Computed properties of Ni2CuAuSe8 (C2/m)

Ni2CuAuSe8 was derived from NiAuTe4 (P2/m; itself a constructed crystal) by replacing 50% of the Au by Cu in an ordered pattern, then replacing Te by Se.

Method
r2SCAN+rVV10: meta-GGA DFT (VASP), gave the structure
rev-vdW-DF2: plane-wave DFT (VASP), relaxed for itself

Computing times, on virtual CPUs of a shared Intel Xeon server
Method | k-points | One run
r2SCAN+rVV10 (VASP) | 5×5×5 | not given
rev-vdW-DF2 (VASP) | 5×5×5 | not given
OFR2 (VASP) | 5×5×5 | not given
PBEsol+DMFT (w2dynamics) | 6×6×6 | 15 min on 16 CPUs
One run is the wall time to compute the 12-atom cell from scratch, at fixed geometry with those k-points, plus any analysis of its bands, orbitals and charges, which differs between methods. DMFT's k-points and times are for primitive cells, which can have fewer atoms, and one run covers its bands and all the iterations of its loop.

The properties listed below are for a state with no moment on Ni. The density of states is a broadened average over interpolated bands, and can be 20% or more from the value at the Fermi level itself.

Structure
Monoclinic, C2/m (No. 12), with a = 9.626 Å, b = 7.264 Å, c = 8.247 Å, β = 123.6°
Ni 4e (1/4, 1/4, 0)
Se 8j (0.302, 0.259, 0.320), 4i (0.047, 0, 0.892), 4i (0.452, 0, 0.106)
Cu 2c (0, 0, 1/2)
Au 2d (0, 1/2, 1/2)

Properties
Formation energy (eV/atom): r2SCAN+rVV10 gives −0.195, rev-vdW-DF2 gives −0.171
Volume per atom (Å³): r2SCAN+rVV10 gives 20.00, rev-vdW-DF2 gives 19.65
Density of states within 0.4 eV of E_F (states/eV per atom): r2SCAN+rVV10 gives 0.46, rev-vdW-DF2 gives 0.51

It has no band gap in r2SCAN+rVV10, and the states at the Fermi level are mainly Se p and Ni d. Dynamical mean-field theory (PBEsol+DMFT in w2dynamics; U = 9.4 eV and J = 0.98 eV on Cu d; U = 8.5 eV and J = 0.93 eV on Ni d; a static U of 3 eV on Se p) describes the paramagnet at 600 K. Such results depend on U and J, and some true Mott insulators stay metals. The paramagnet is a Fermi liquid. It has a mass enhancement of 1.2 and no large unscreened d moment.